Relaxed structures: Im-3m Na(100) on Fd-3m LiZn(100)

1 cell of Na(100) on 1 of LiZn(100), with [010] along [011]; the film is strained by +2.7% and +2.7% in the plane and −3.0% along its normal. The learned potential PET-MAD placed the film on the substrate, for up to three pairs of terminations. DFT then relaxed up to 6 Å on each side of the interface, with the rest of the substrate held and the rest of the film rigid, and the same atoms of each slab alone.

The interface (8 Li, 6 Na and 8 Zn atoms), relaxed in r2SCAN+rVV10:
22
Lattice="4.2967 0 0 0 4.2967 0 0 0 35.84" pbc="T T F"
Li 2.146 0.003 6.663
Zn 4.291 2.149 7.103
Zn 4.295 0.001 8.403
Li 2.146 2.151 8.499
Zn 2.148 0.002 9.921
Li 0 2.149 10.004
Li 0.001 0 11.434
Zn 2.147 2.148 11.44
Li 2.15 0.003 12.948
Zn 0 2.148 12.94
Li 2.148 2.154 14.421
Zn 0.002 4.296 14.476
Li 0 2.146 15.886
Zn 2.151 0.007 15.963
Zn 2.148 2.158 17.371
Li 0.004 4.293 17.535
Na 2.157 0.02 19.529
Na 0.009 2.169 20.978
Na 2.161 0.025 23.183
Na 0.014 2.175 25.295
Na 2.15 0.012 27.313
Na 0.002 2.165 29.339

The slab of Fd-3m LiZn(100) alone (8 Li and 8 Zn atoms), relaxed in r2SCAN+rVV10:
16
Lattice="4.2967 0 0 0 4.2967 0 0 0 25.6" pbc="T T F"
Li 2.146 0.003 7.277
Zn 4.291 2.149 7.716
Zn 4.295 0.001 9.017
Li 2.146 2.151 9.113
Zn 2.148 0.002 10.535
Li 0 2.149 10.617
Li 0.001 0 12.047
Zn 2.147 2.148 12.053
Li 2.149 0 13.548
Zn 0 2.148 13.532
Zn 4.295 0 15.05
Li 2.147 2.149 14.976
Li 4.293 2.148 16.476
Zn 2.147 4.296 16.568
Zn 2.143 2.147 17.867
Li 4.295 0.003 18.323

The strained slab of Im-3m Na(100) alone (6 Na atoms), relaxed in r2SCAN+rVV10:
6
Lattice="4.2967 0 0 0 4.2967 0 0 0 24" pbc="T T F"
Na 2.162 0.029 6.617
Na 0.013 2.18 8.712
Na 2.162 0.029 10.83
Na 0.016 2.181 13.003
Na 2.153 0.018 15.021
Na 0.005 2.17 17.047
